Relaxed structures from a DFT study of CH3C(C)C(CH2)CH3 adsorbed on Ru(10-15)

They can include metastable forms and reference structures, such as a clean host or a free molecule. Learned potentials proposed many of the starting structures, and made any amorphous part.

A slab (C6H8Ru80), relaxed in rev-vdW-DF2 with the first 40 atoms held:
94
Lattice="12.5651 0 0 -1.1695 10.7792 0 0 0 25" pbc="T T F"
Ru 6.883 0.747 6
Ru 6.591 3.442 6
Ru 6.299 6.136 6
Ru 6.006 8.831 6
Ru 0.308 0.034 6.134
Ru 0.016 2.728 6.134
Ru -0.276 5.423 6.134
Ru -0.569 8.118 6.134
Ru 4.544 1.856 6.803
Ru 4.252 4.551 6.803
Ru 3.96 7.246 6.803
Ru 3.667 9.941 6.803
Ru 10.535 1.143 6.937
Ru 10.242 3.838 6.937
Ru 9.95 6.533 6.937
Ru 9.657 9.227 6.937
Ru 2.498 0.271 7.607
Ru 2.205 2.966 7.607
Ru 1.913 5.661 7.607
Ru 1.621 8.355 7.607
Ru 8.196 2.252 7.741
Ru 7.903 4.947 7.741
Ru 7.611 7.642 7.741
Ru 7.318 10.337 7.741
Ru 0.159 1.381 8.411
Ru -0.134 4.075 8.411
Ru -0.426 6.77 8.411
Ru -0.718 9.465 8.411
Ru 6.149 0.667 8.544
Ru 5.857 3.362 8.544
Ru 5.564 6.057 8.544
Ru 5.272 8.752 8.544
Ru 10.385 2.49 9.214
Ru 10.092 5.185 9.214
Ru 9.8 7.88 9.214
Ru 9.508 10.574 9.214
Ru 3.81 1.777 9.348
Ru 3.518 4.471 9.348
Ru 3.225 7.166 9.348
Ru 2.933 9.861 9.348
Ru 8.329 0.91 9.995
Ru 8.062 3.591 10.021
Ru 7.765 6.291 10.01
Ru 7.473 8.99 10.022
Ru 1.763 0.191 10.113
Ru 1.474 2.883 10.114
Ru 1.183 5.583 10.111
Ru 0.891 8.278 10.117
Ru 6.001 2.015 10.793
Ru 5.703 4.719 10.796
Ru 5.412 7.396 10.797
Ru 5.127 10.105 10.795
Ru 11.678 3.983 10.944
Ru 11.382 6.696 10.935
Ru 12.002 1.298 10.961
Ru 11.097 9.393 10.955
Ru 3.927 0.424 11.634
Ru 3.635 3.128 11.641
Ru 3.35 5.821 11.634
Ru 3.056 8.502 11.639
Ru 9.335 5.091 11.745
Ru 9.042 7.788 11.737
Ru 8.776 10.444 11.735
Ru 9.656 2.429 11.801
Ru 1.623 1.544 12.33
Ru 1.302 4.234 12.324
Ru 0.986 6.934 12.322
Ru 0.719 9.611 12.331
Ru 7.227 3.548 12.477
Ru 6.97 6.206 12.473
Ru 6.652 8.869 12.472
Ru 7.494 0.81 12.582
Ru 12.004 2.73 13.123
Ru 11.588 5.376 13.079
Ru 11.322 8.02 13.085
C 9.368 0.988 13.237
Ru 5.305 1.943 13.232
Ru 5.016 4.636 13.233
Ru 4.727 7.323 13.236
Ru 4.419 10.015 13.23
Ru 11.06 10.736 13.165
C 10.176 0.407 14.287
H 7.665 9.509 14.617
C 11.272 1.211 14.854
C 11.125 2.646 15.024
H 10.106 3.047 15.007
H -0.896 10.409 15.117
C 8.433 10.086 15.16
H 9.197 9.372 15.499
C 12.311 0.474 15.672
H 11.783 3.109 15.768
H 0.535 1.154 16.016
H 7.946 10.532 16.047
H 10.685 10.735 16.531

A slab (C6H8Ru80), relaxed in rev-vdW-DF2 with the first 40 atoms held:
94
Lattice="12.5651 0 0 -1.1695 10.7792 0 0 0 25" pbc="T T F"
Ru 6.883 0.747 6
Ru 6.591 3.442 6
Ru 6.299 6.136 6
Ru 6.006 8.831 6
Ru 0.308 0.034 6.134
Ru 0.016 2.728 6.134
Ru -0.276 5.423 6.134
Ru -0.569 8.118 6.134
Ru 4.544 1.856 6.803
Ru 4.252 4.551 6.803
Ru 3.96 7.246 6.803
Ru 3.667 9.941 6.803
Ru 10.535 1.143 6.937
Ru 10.242 3.838 6.937
Ru 9.95 6.533 6.937
Ru 9.657 9.227 6.937
Ru 2.498 0.271 7.607
Ru 2.205 2.966 7.607
Ru 1.913 5.661 7.607
Ru 1.621 8.355 7.607
Ru 8.196 2.252 7.741
Ru 7.903 4.947 7.741
Ru 7.611 7.642 7.741
Ru 7.318 10.337 7.741
Ru 0.159 1.381 8.411
Ru -0.134 4.075 8.411
Ru -0.426 6.77 8.411
Ru -0.718 9.465 8.411
Ru 6.149 0.667 8.544
Ru 5.857 3.362 8.544
Ru 5.564 6.057 8.544
Ru 5.272 8.752 8.544
Ru 10.385 2.49 9.214
Ru 10.092 5.185 9.214
Ru 9.8 7.88 9.214
Ru 9.508 10.574 9.214
Ru 3.81 1.777 9.348
Ru 3.518 4.471 9.348
Ru 3.225 7.166 9.348
Ru 2.933 9.861 9.348
Ru 8.348 0.912 10.008
Ru 8.055 3.607 10.011
Ru 7.74 6.292 9.99
Ru 7.459 8.997 10.012
Ru 1.768 0.189 10.114
Ru 1.48 2.889 10.118
Ru 1.183 5.58 10.12
Ru 0.889 8.281 10.119
Ru 5.996 2.008 10.797
Ru 5.716 4.716 10.8
Ru 5.423 7.403 10.802
Ru 5.12 10.11 10.794
Ru 11.966 1.294 10.938
Ru 11.68 3.993 10.932
Ru 11.407 6.675 10.96
Ru 11.089 9.372 10.967
Ru 3.93 0.432 11.64
Ru 3.637 3.118 11.647
Ru 3.347 5.816 11.638
Ru 3.052 8.517 11.648
Ru 9.627 2.421 11.741
Ru 9.053 7.853 11.705
Ru 8.747 10.496 11.738
Ru 9.365 5.079 11.777
Ru 1.576 1.528 12.32
Ru 1.325 4.21 12.328
Ru 1.036 6.951 12.319
Ru 0.712 9.639 12.333
Ru 7.553 0.826 12.474
Ru 7.238 3.483 12.476
Ru 6.647 8.938 12.474
Ru 6.945 6.223 12.593
Ru 11.897 2.631 13.083
Ru 11.672 5.362 13.131
Ru 11.297 7.998 13.131
Ru 11.019 10.768 13.095
Ru 5.314 1.944 13.238
Ru 5.024 4.638 13.233
C 8.865 6.458 13.209
Ru 4.725 7.338 13.233
Ru 4.433 10.035 13.233
C 9.673 6.898 14.338
H 8.483 8.648 14.848
C 10.565 5.821 14.908
H 9.121 4.202 14.985
C -0.647 6.208 15.149
H -0.384 7.283 15.208
C 9.083 7.872 15.348
C 9.924 4.64 15.596
H 0.027 5.582 15.743
H 10.662 3.853 15.818
H 9.87 8.363 15.942
H 8.426 7.327 16.052
H 9.484 4.966 16.558

A slab (C6H8Ru80), relaxed in rev-vdW-DF2 with the first 40 atoms held:
94
Lattice="12.5651 0 0 -1.1695 10.7792 0 0 0 25" pbc="T T F"
Ru 6.883 0.747 6
Ru 6.591 3.442 6
Ru 6.299 6.136 6
Ru 6.006 8.831 6
Ru 0.308 0.034 6.134
Ru 0.016 2.728 6.134
Ru -0.276 5.423 6.134
Ru -0.569 8.118 6.134
Ru 4.544 1.856 6.803
Ru 4.252 4.551 6.803
Ru 3.96 7.246 6.803
Ru 3.667 9.941 6.803
Ru 10.535 1.143 6.937
Ru 10.242 3.838 6.937
Ru 9.95 6.533 6.937
Ru 9.657 9.227 6.937
Ru 2.498 0.271 7.607
Ru 2.205 2.966 7.607
Ru 1.913 5.661 7.607
Ru 1.621 8.355 7.607
Ru 8.196 2.252 7.741
Ru 7.903 4.947 7.741
Ru 7.611 7.642 7.741
Ru 7.318 10.337 7.741
Ru 0.159 1.381 8.411
Ru -0.134 4.075 8.411
Ru -0.426 6.77 8.411
Ru -0.718 9.465 8.411
Ru 6.149 0.667 8.544
Ru 5.857 3.362 8.544
Ru 5.564 6.057 8.544
Ru 5.272 8.752 8.544
Ru 10.385 2.49 9.214
Ru 10.092 5.185 9.214
Ru 9.8 7.88 9.214
Ru 9.508 10.574 9.214
Ru 3.81 1.777 9.348
Ru 3.518 4.471 9.348
Ru 3.225 7.166 9.348
Ru 2.933 9.861 9.348
Ru 8.339 0.907 10.012
Ru 8.038 3.604 10.005
Ru 7.755 6.293 10.009
Ru 7.468 8.994 10.006
Ru 1.768 0.187 10.122
Ru 1.478 2.882 10.119
Ru 1.18 5.574 10.12
Ru 0.892 8.273 10.113
Ru 6.009 2.024 10.804
Ru 5.717 4.704 10.804
Ru 5.408 7.412 10.796
Ru 5.117 10.091 10.798
Ru 11.715 3.993 10.947
Ru 11.376 6.697 10.934
Ru 11.089 9.377 10.948
Ru 11.964 1.305 10.959
Ru 3.933 0.424 11.646
Ru 3.641 3.115 11.642
Ru 3.054 8.512 11.638
Ru 9.639 2.38 11.73
Ru 9.352 5.145 11.735
Ru 3.339 5.82 11.653
Ru 9.033 7.802 11.712
Ru 8.746 10.494 11.729
Ru 1.582 1.523 12.34
Ru 1.311 4.209 12.334
Ru 0.987 6.915 12.334
Ru 0.696 9.607 12.329
Ru 7.532 0.787 12.477
Ru 6.933 6.243 12.474
Ru 6.678 8.907 12.472
Ru 7.274 3.519 12.609
Ru 11.669 5.36 13.138
Ru 11.299 8.043 13.116
Ru 11.046 10.71 13.09
Ru 5.324 1.943 13.235
Ru 11.868 2.642 13.154
C 9.23 3.769 13.227
Ru 5.025 4.637 13.233
Ru 4.726 7.332 13.234
Ru 4.437 10.024 13.236
H 9.267 6.429 14.332
C 10.15 3.732 14.376
H 11.198 1.69 14.694
C 10.288 6.28 14.695
H 9.449 1.764 14.9
C 10.716 4.933 15.017
C 10.326 2.405 15.07
H 10.622 7.036 15.421
H 10.553 2.502 16.139
H -0.248 3.917 16.113
C 11.627 4.766 16.215
H -0.331 5.671 16.353
H 11.028 4.623 17.133

A slab (C6H8Ru80), relaxed in rev-vdW-DF2 with the first 40 atoms held:
94
Lattice="12.5651 0 0 -1.1695 10.7792 0 0 0 25" pbc="T T F"
Ru 6.883 0.747 6
Ru 6.591 3.442 6
Ru 6.299 6.136 6
Ru 6.006 8.831 6
Ru 0.308 0.034 6.134
Ru 0.016 2.728 6.134
Ru -0.276 5.423 6.134
Ru -0.569 8.118 6.134
Ru 4.544 1.856 6.803
Ru 4.252 4.551 6.803
Ru 3.96 7.246 6.803
Ru 3.667 9.941 6.803
Ru 10.535 1.143 6.937
Ru 10.242 3.838 6.937
Ru 9.95 6.533 6.937
Ru 9.657 9.227 6.937
Ru 2.498 0.271 7.607
Ru 2.205 2.966 7.607
Ru 1.913 5.661 7.607
Ru 1.621 8.355 7.607
Ru 8.196 2.252 7.741
Ru 7.903 4.947 7.741
Ru 7.611 7.642 7.741
Ru 7.318 10.337 7.741
Ru 0.159 1.381 8.411
Ru -0.134 4.075 8.411
Ru -0.426 6.77 8.411
Ru -0.718 9.465 8.411
Ru 6.149 0.667 8.544
Ru 5.857 3.362 8.544
Ru 5.564 6.057 8.544
Ru 5.272 8.752 8.544
Ru 10.385 2.49 9.214
Ru 10.092 5.185 9.214
Ru 9.8 7.88 9.214
Ru 9.508 10.574 9.214
Ru 3.81 1.777 9.348
Ru 3.518 4.471 9.348
Ru 3.225 7.166 9.348
Ru 2.933 9.861 9.348
Ru 8.336 0.908 10.003
Ru 8.068 3.589 10.025
Ru 7.763 6.29 10.008
Ru 7.478 8.988 10.025
Ru 1.764 0.189 10.11
Ru 1.477 2.889 10.107
Ru 1.183 5.582 10.11
Ru 0.89 8.278 10.116
Ru 6.004 2.016 10.787
Ru 5.704 4.72 10.793
Ru 5.414 7.394 10.798
Ru 5.13 10.109 10.796
Ru 11.995 1.3 10.95
Ru 11.672 3.998 10.922
Ru 11.382 6.683 10.936
Ru 11.093 9.391 10.947
Ru 3.925 0.423 11.632
Ru 3.64 3.137 11.635
Ru 3.342 5.82 11.637
Ru 3.049 8.503 11.634
Ru 9.335 5.09 11.74
Ru 9.048 7.774 11.732
Ru 9.652 2.403 11.846
Ru 8.774 10.431 11.768
Ru 1.655 1.548 12.312
Ru 1.294 4.221 12.315
Ru 0.987 6.93 12.32
Ru 0.699 9.621 12.338
Ru 7.229 3.545 12.478
Ru 6.966 6.2 12.473
Ru 6.642 8.865 12.476
Ru 7.496 0.829 12.566
Ru 11.977 2.695 13.111
Ru 11.607 5.35 13.079
Ru 11.313 8.018 13.085
Ru 11.117 10.777 13.149
Ru 5.303 1.939 13.224
Ru 5.016 4.638 13.233
Ru 4.713 7.317 13.233
Ru 4.392 10.022 13.222
C 9.392 0.955 13.304
C 9.936 0.119 14.351
H 6.889 9.794 14.5
C 12.011 1.463 14.915
C 11.224 0.254 15.017
H 11.39 2.432 14.964
H 8.338 8.857 15.009
C 7.879 9.855 14.999
H 0.307 1.532 15.583
H 10.308 8.996 15.776
H 7.659 10.14 16.044
C 10.459 10.041 16.088
H -1.044 10.17 16.334
H 9.875 10.198 17.013

A slab (C6H8Ru80), relaxed in rev-vdW-DF2 with the first 40 atoms held:
94
Lattice="12.5651 0 0 -1.1695 10.7792 0 0 0 25" pbc="T T F"
Ru 6.883 0.747 6
Ru 6.591 3.442 6
Ru 6.299 6.136 6
Ru 6.006 8.831 6
Ru 0.308 0.034 6.134
Ru 0.016 2.728 6.134
Ru -0.276 5.423 6.134
Ru -0.569 8.118 6.134
Ru 4.544 1.856 6.803
Ru 4.252 4.551 6.803
Ru 3.96 7.246 6.803
Ru 3.667 9.941 6.803
Ru 10.535 1.143 6.937
Ru 10.242 3.838 6.937
Ru 9.95 6.533 6.937
Ru 9.657 9.227 6.937
Ru 2.498 0.271 7.607
Ru 2.205 2.966 7.607
Ru 1.913 5.661 7.607
Ru 1.621 8.355 7.607
Ru 8.196 2.252 7.741
Ru 7.903 4.947 7.741
Ru 7.611 7.642 7.741
Ru 7.318 10.337 7.741
Ru 0.159 1.381 8.411
Ru -0.134 4.075 8.411
Ru -0.426 6.77 8.411
Ru -0.718 9.465 8.411
Ru 6.149 0.667 8.544
Ru 5.857 3.362 8.544
Ru 5.564 6.057 8.544
Ru 5.272 8.752 8.544
Ru 10.385 2.49 9.214
Ru 10.092 5.185 9.214
Ru 9.8 7.88 9.214
Ru 9.508 10.574 9.214
Ru 3.81 1.777 9.348
Ru 3.518 4.471 9.348
Ru 3.225 7.166 9.348
Ru 2.933 9.861 9.348
Ru 8.35 0.907 10.001
Ru 8.055 3.602 10.006
Ru 7.762 6.294 10.017
Ru 7.471 8.993 10.001
Ru 1.773 0.194 10.113
Ru 1.483 2.889 10.114
Ru 1.181 5.584 10.113
Ru 0.886 8.273 10.116
Ru 5.998 2.02 10.792
Ru 5.688 4.712 10.785
Ru 5.409 7.404 10.789
Ru 5.119 10.094 10.798
Ru 11.964 1.299 10.934
Ru 11.671 3.998 10.933
Ru 11.358 6.687 10.9
Ru 11.083 9.379 10.932
Ru 3.923 0.423 11.658
Ru 9.633 2.402 11.734
Ru 3.638 3.135 11.656
Ru 9.334 5.096 11.743
Ru 3.374 5.813 11.711
Ru 9.042 7.806 11.742
Ru 3.046 8.514 11.675
Ru 8.757 10.504 11.736
Ru 1.584 1.536 12.32
Ru 1.254 4.186 12.325
Ru 0.678 9.647 12.324
Ru 1 6.944 12.382
Ru 7.548 0.819 12.462
Ru 7.245 3.536 12.471
Ru 6.993 6.203 12.474
Ru 6.689 8.914 12.469
Ru 11.889 2.656 13.082
Ru 11.578 5.348 13.069
Ru 11.302 8.041 13.069
Ru 11.016 10.738 13.08
Ru 5.335 1.931 13.227
Ru 4.476 10.075 13.239
Ru 5.082 4.617 13.328
Ru 4.847 7.384 13.336
C 2.721 6.883 13.37
H 2.794 4.315 14.714
C 3.226 7.028 14.703
C 3.812 4.58 15.028
H 2.241 8.915 15.035
C 4.115 5.979 15.226
C 2.664 8.085 15.622
H 4.231 3.892 15.774
H 1.847 7.655 16.23
H 5.481 7.332 16.277
H 3.425 8.483 16.308
C 5.033 6.334 16.38
H 5.849 5.602 16.453
H 4.469 6.304 17.329
